Relaxed surfaces of Ta4Nb2C5 (C2/m)

Miller indices refer to the conventional cell with roughly a = 5.5 Å, b = 9.5 Å, c = 5.5 Å, beta = 109.6°. A slab's termination, or an adsorbate's site, needn't be the most stable one. Unless it was free, the lattice is the bulk crystal's, which may come from another functional.

A (10-1) slab with CO added as an adsorbate (C21Nb8OTa16), relaxed in RPBE with the first 22 atoms held:
46
Lattice="6.3474 0 0 0 9.5042 0 0 0 21.8372" pbc="T T F"
C 4.761 1.657 6.204
C 1.596 4.752 6.174
C 4.761 7.847 6.204
C 1.588 1.605 6.266
C 1.588 7.899 6.266
Nb 3.196 0 6.428
Ta 0.071 3.096 6.433
Ta 3.103 3.071 6.44
Ta 0.071 6.408 6.433
Ta 3.103 6.433 6.44
Nb 6.319 0 6.457
C 0 0 8.535
C 0 3.117 8.529
C 3.169 3.155 8.525
Nb 1.591 4.752 8.495
C 3.169 6.35 8.525
C 0 6.387 8.529
Ta 1.579 1.591 8.616
Ta 4.759 1.595 8.57
Ta 1.579 7.913 8.616
Ta 4.759 7.909 8.57
Nb 4.766 4.752 8.653
Ta 3.176 3.164 10.719
Ta 6.342 3.156 10.746
Ta 3.183 6.345 10.724
Nb 0.003 9.488 10.736
C 1.59 1.59 10.807
C 4.759 1.626 10.802
C 4.757 4.748 10.794
Ta 6.338 6.36 10.761
C 1.593 7.902 10.829
C 4.757 7.874 10.823
Nb 3.173 9.49 10.843
Ta 4.745 1.644 12.894
Ta 1.606 1.665 12.889
Nb 1.573 4.743 12.924
Nb 4.764 4.745 12.867
C 6.346 6.289 13.026
Ta 1.61 7.855 12.95
Ta 4.729 7.875 12.955
C 3.163 0.002 13.136
C 0 3.181 13.052
C 3.166 3.165 13.119
C 3.164 6.378 13.089
C 6.337 0.137 13.356
O 0.003 8.62 14.305

A (10-1) slab with CO added as an adsorbate (C21Nb8OTa16), relaxed in RPBE with the first 22 atoms held:
46
Lattice="6.3474 0 0 0 9.5042 0 0 0 21.8372" pbc="T T F"
C 4.761 1.657 6.204
C 1.596 4.752 6.174
C 4.761 7.847 6.204
C 1.588 1.605 6.266
C 1.588 7.899 6.266
Nb 3.196 0 6.428
Ta 0.071 3.096 6.433
Ta 3.103 3.071 6.44
Ta 0.071 6.408 6.433
Ta 3.103 6.433 6.44
Nb 6.319 0 6.457
C 0 0 8.535
C 0 3.117 8.529
C 3.169 3.155 8.525
Nb 1.591 4.752 8.495
C 3.169 6.35 8.525
C 0 6.387 8.529
Ta 1.579 1.591 8.616
Ta 4.759 1.595 8.57
Ta 1.579 7.913 8.616
Ta 4.759 7.909 8.57
Nb 4.766 4.752 8.653
Nb 0.019 0 10.721
Ta 3.177 3.168 10.726
Ta 3.177 6.336 10.726
Nb 3.171 0 10.791
C 1.592 1.601 10.824
C 4.764 1.631 10.798
Ta 0.003 3.166 10.762
C 4.761 4.752 10.796
Ta 0.003 6.339 10.762
C 1.592 7.903 10.824
C 4.764 7.873 10.798
Ta 4.728 1.612 12.882
Ta 1.611 1.656 12.936
Nb 1.577 4.752 12.921
Nb 4.772 4.752 12.882
Ta 1.612 7.849 12.936
Ta 4.728 7.892 12.882
C 3.218 0 12.963
C 3.152 3.153 13.097
C 6.345 3.161 13.132
C 6.345 6.343 13.132
C 3.152 6.352 13.097
C 6.23 0 13.321
O 0.911 0 14.272
